Relaxed structures: P21/c Sr2B2O5(101) on P42/nmc ZrO2(100)

1 cell of Sr2B2O5(101) on 4 of ZrO2(100), with [010] along [001]; the film is strained by −0.9% and −2.5% in the plane and +1.9% along its normal. The learned potential PET-MAD placed the film on the substrate, for up to three pairs of terminations. DFT then relaxed up to 6 Å on each side of the interface, with the rest of the substrate held and the rest of the film rigid, and the same atoms of each slab alone.

The interface (24 B, 148 O, 24 Sr and 44 Zr atoms), relaxed in r2SCAN+rVV10:
240
Lattice="0 5.2012 0 -14.3834 0 0 0 0 51.2" pbc="T T F"
O -12.586 0.977 6.581
O -8.991 0.977 6.581
O -5.395 0.977 6.581
O -1.799 0.977 6.581
O -12.586 3.428 6.636
O -8.99 3.428 6.636
O -5.395 3.428 6.636
O -1.799 3.428 6.636
Zr -10.788 2.107 6.92
Zr -7.192 2.107 6.92
Zr -3.596 2.107 6.92
Zr 0 2.107 6.92
Zr -12.585 4.759 8.185
Zr -8.989 4.759 8.185
Zr -5.393 4.759 8.185
Zr -1.797 4.759 8.185
O -14.382 0.749 8.439
O -10.786 0.749 8.439
O -7.19 0.749 8.439
O -3.594 0.749 8.439
O -10.789 3.389 8.473
O -7.193 3.389 8.473
O -3.597 3.389 8.473
O -0.001 3.389 8.473
O -12.588 4.185 10.249
O -8.992 4.185 10.249
O -5.396 4.185 10.249
O -1.8 4.185 10.249
O -12.585 1.598 10.404
O -8.989 1.598 10.404
O -5.393 1.598 10.404
O -1.797 1.598 10.404
Zr -14.381 2.546 10.407
Zr -10.785 2.546 10.407
Zr -7.189 2.546 10.407
Zr -3.593 2.546 10.407
Zr -12.585 0 12.091
Zr -8.99 0 12.091
Zr -5.394 0 12.091
Zr -1.798 0 12.091
O -10.787 1.041 12.091
O -7.192 1.041 12.091
O -3.596 1.041 12.091
O 0 1.041 12.091
O -10.787 3.642 12.091
O -7.192 3.642 12.091
O -3.596 3.642 12.091
O 0 3.642 12.091
O -12.585 1.559 13.889
O -8.99 1.559 13.889
O -5.394 1.559 13.889
O -1.798 1.559 13.889
Zr -10.787 2.601 13.889
Zr -7.192 2.601 13.889
Zr -3.596 2.601 13.889
Zr 0 2.601 13.889
O -12.585 4.16 13.889
O -8.99 4.16 13.889
O -5.394 4.16 13.889
O -1.798 4.16 13.889
Zr -12.585 0 15.687
Zr -8.99 0 15.687
Zr -5.394 0 15.687
Zr -1.798 0 15.687
O -10.787 1.041 15.687
O -7.192 1.041 15.687
O -3.596 1.041 15.687
O 0 1.041 15.687
O -10.787 3.642 15.687
O -7.192 3.642 15.687
O -3.596 3.642 15.687
O 0 3.642 15.687
O -12.585 1.559 17.485
O -8.99 1.559 17.485
O -5.394 1.559 17.485
O -1.798 1.559 17.485
Zr -10.787 2.601 17.485
Zr -7.192 2.601 17.485
Zr -3.596 2.601 17.485
Zr 0 2.601 17.485
O -12.585 4.16 17.485
O -8.99 4.16 17.485
O -5.394 4.16 17.485
O -1.798 4.16 17.485
Zr -12.585 0 19.283
Zr -8.99 0 19.283
Zr -5.394 0 19.283
Zr -1.798 0 19.283
O -10.787 1.041 19.283
O -7.192 1.041 19.283
O -3.596 1.041 19.283
O 0 1.041 19.283
O -10.787 3.642 19.283
O -7.192 3.642 19.283
O -3.596 3.642 19.283
O 0 3.642 19.283
O -8.989 1.599 21.017
O -1.796 1.607 20.983
Zr -0.005 2.547 21.012
Zr -10.771 2.571 21.015
Zr -7.197 2.582 21.031
Zr -3.591 2.586 21.042
O -12.576 1.54 21.059
O -5.395 1.562 21.115
O -12.595 4.137 21.085
O -8.998 4.207 21.085
O -5.372 4.172 21.091
O -1.821 4.192 21.107
O -10.727 3.582 22.846
O -7.222 3.648 22.827
O -14.36 0.915 22.886
O -3.5 0.923 22.897
O -10.794 0.97 22.913
O -7.252 1.034 22.936
O -0.055 3.517 22.873
O -3.616 3.568 22.936
Zr -12.571 5.028 22.943
Zr -5.427 5.105 22.989
Zr -1.77 4.919 23.096
Zr -8.985 5.022 23.074
O -5.34 1.486 24.508
Zr -14.365 2.322 24.536
Zr -3.392 2.3 24.516
Zr -10.724 2.38 24.508
Zr -7.253 2.513 24.534
O -12.568 3.67 24.505
O -1.703 1.144 24.724
O -9.002 3.771 24.699
O -5.654 4.032 24.741
O -12.586 1.154 24.806
O -9.017 1.25 24.787
O -1.769 3.679 24.764
Sr -5.419 0.324 26.518
Sr -12.513 4.67 26.539
O -3.623 2.131 26.709
O -10.984 2.699 26.75
O -7.02 2.226 26.797
O -14.204 2.813 26.784
B -7.84 1.415 27.544
B -10.409 1.745 27.534
B -3.178 3.181 27.451
B -0.625 3.645 27.533
O -9.083 1.948 27.945
O -3.958 4.208 27.853
O -7.434 0.207 28.026
O -1.867 3.159 27.981
O -0.168 4.832 28.038
O -11.09 0.695 28.063
Sr -13.2 1.593 28.974
Sr -5.961 3.543 29.118
Sr -9.498 4.254 29.06
Sr -2.484 0.535 29.166
O -4.604 1.946 30.278
O -11.456 3.27 30.314
O -7.803 2.716 30.489
B -5.185 0.788 30.651
B -7.81 1.379 30.713
O -1.393 2.152 30.662
B -12.543 3.993 30.679
O -4.498 4.829 30.73
O -13.719 3.177 30.808
B -0.753 3.339 30.795
O -12.629 0.127 30.886
O -8.905 0.6 30.917
O -6.587 0.636 30.859
O -1.374 4.501 31.035
Sr -3.322 3.26 32.084
Sr -10.851 1.318 32.22
Sr -0.14 0.901 32.384
Sr -7.664 4.165 32.522
O -9.639 2.878 33.648
O -12.739 2.139 33.689
O -2.022 1.635 33.806
B -12.82 3.478 33.846
O -9.522 0.01 33.947
B -5.739 1.471 33.924
O -4.338 1.682 33.862
O -6.473 2.609 33.875
B -10.23 4.063 33.88
O -11.633 4.275 33.929
B -3.143 0.89 33.955
O -13.949 4.222 33.993
O -3.189 4.753 34.119
O -6.3 0.276 34.154
Sr -8.307 1.571 35.289
Sr -1.434 3.509 35.432
Sr -5.101 3.917 35.577
Sr -12.612 0.651 35.718
O -0.236 1.948 36.853
O -3.346 2.672 36.887
O -6.971 3.204 37.015
O -2.198 0.541 37.149
B -0.797 0.753 37.085
B -3.392 1.334 37.055
O -11.398 2.208 37.066
O -9.288 3.146 37.076
B -10.691 3.358 37.127
O -0.064 4.816 37.133
O -4.514 0.59 37.208
B -8.101 3.945 37.161
O -8.184 0.082 37.318
O -11.283 4.543 37.356
Sr -13.254 3.26 38.486
Sr -6.399 1.318 38.623
Sr -10.072 0.901 38.787
Sr -3.213 4.165 38.924
O -5.183 2.91 39.973
O -8.314 2.17 40.061
O -11.973 1.736 40.171
B -8.385 3.511 40.22
B -5.779 4.081 40.215
O -7.185 4.3 40.19
B -13.053 0.932 40.336
O -14.296 1.672 40.254
O -5.099 0.044 40.363
B -1.318 1.41 40.361
O -2.081 2.529 40.377
O -9.486 4.257 40.457
O -13.036 4.792 40.49
O -1.82 0.184 40.561
Sr -3.976 1.593 41.818
Sr -11.314 3.465 41.947
Sr -0.478 3.827 41.872
Sr -7.777 0.74 42.01
O -6.442 2.572 42.929
O -4.403 3.743 43.034
O -11.705 0.477 43.225
O -13.273 2.343 43.219
B -13.015 1.024 43.345
O -9.791 1.971 43.263
B -5.787 3.729 43.279
B -10.347 0.741 43.404
O -13.992 0.116 43.6
O -2.182 3.355 43.637
B -3.193 4.265 43.561
O -9.556 4.854 43.573
O -3.058 0.376 43.823
O -6.462 4.764 43.827
Sr -8.204 3.254 44.473
Sr -1.159 1.519 44.582

The strained slab of P21/c Sr2B2O5(101) alone (24 B, 60 O and 24 Sr atoms), relaxed in r2SCAN+rVV10:
108
Lattice="0 5.2012 0 -14.3834 0 0 0 0 32" pbc="T T F"
Sr -5.367 0.731 6.961
Sr -12.678 4.224 7.018
O -0.038 2.701 7.615
O -3.478 1.91 7.667
O -6.919 2.187 7.854
O -11.355 2.609 7.906
O -4.311 4.146 7.943
B -3.317 3.212 7.963
B -7.885 1.272 8.134
B -10.56 1.525 8.088
O -11.107 0.295 8.249
O -9.2 1.801 8.229
B -0.709 3.723 8.197
O -7.604 5.158 8.284
O -2.087 3.715 8.452
O -0.045 4.87 8.569
Sr -13.132 1.532 9.485
Sr -9.595 3.999 9.543
Sr -6.049 3.632 9.639
Sr -2.571 0.642 9.68
O -4.701 2.055 10.903
O -7.881 2.664 10.992
O -11.431 3.198 11.018
B -5.215 0.84 11.142
O -1.426 2.199 11.112
O -6.623 0.587 11.246
B -7.867 1.321 11.153
O -4.461 4.915 11.161
O -8.949 0.517 11.309
O -13.729 3.156 11.309
B -0.754 3.367 11.275
B -12.532 3.947 11.264
O -12.603 0.087 11.421
O -1.357 4.536 11.52
Sr -3.319 3.285 12.571
Sr -10.848 1.343 12.707
Sr -0.137 0.925 12.871
Sr -7.661 4.189 13.009
O -9.636 2.902 14.136
O -12.736 2.163 14.176
O -4.335 1.707 14.35
O -2.019 1.66 14.293
B -12.817 3.502 14.334
O -9.519 0.035 14.434
B -3.14 0.915 14.442
B -5.736 1.496 14.411
O -6.47 2.634 14.362
B -10.227 4.088 14.367
O -11.63 4.3 14.416
O -13.946 4.246 14.48
O -6.296 0.301 14.642
O -3.186 4.777 14.607
Sr -8.304 1.595 15.777
Sr -1.431 3.533 15.92
Sr -5.098 3.942 16.064
Sr -12.609 0.675 16.205
O -0.233 1.972 17.341
O -3.343 2.696 17.375
B -3.389 1.359 17.543
O -6.968 3.228 17.503
O -2.195 0.566 17.636
B -0.794 0.778 17.572
O -11.395 2.233 17.553
O -9.285 3.17 17.564
B -10.687 3.382 17.615
B -8.098 3.969 17.648
O -0.061 4.84 17.621
O -4.511 0.615 17.695
O -8.181 0.106 17.805
O -11.28 4.567 17.844
Sr -13.251 3.285 18.974
Sr -6.396 1.343 19.11
Sr -10.068 0.925 19.274
Sr -3.21 4.189 19.412
O -8.31 2.194 20.548
O -5.18 2.935 20.461
O -14.292 1.696 20.742
O -11.97 1.761 20.659
B -8.382 3.536 20.707
B -5.776 4.106 20.703
O -7.182 4.325 20.677
B -13.05 0.957 20.823
B -1.315 1.435 20.849
O -5.096 0.069 20.851
O -2.078 2.554 20.864
O -9.483 4.281 20.945
O -1.817 0.209 21.049
O -13.033 4.816 20.977
Sr -3.973 1.618 22.306
Sr -11.311 3.489 22.435
Sr -0.475 3.851 22.36
Sr -7.774 0.764 22.498
O -6.439 2.597 23.416
O -4.4 3.767 23.522
O -11.702 0.501 23.713
O -13.27 2.368 23.707
B -13.012 1.048 23.833
O -9.788 1.996 23.751
B -5.784 3.754 23.766
B -10.344 0.765 23.892
B -3.19 4.29 24.049
O -13.989 0.141 24.087
O -2.179 3.38 24.124
O -9.553 4.879 24.06
O -3.055 0.401 24.31
O -6.459 4.788 24.315
Sr -8.201 3.278 24.961
Sr -1.156 1.543 25.07
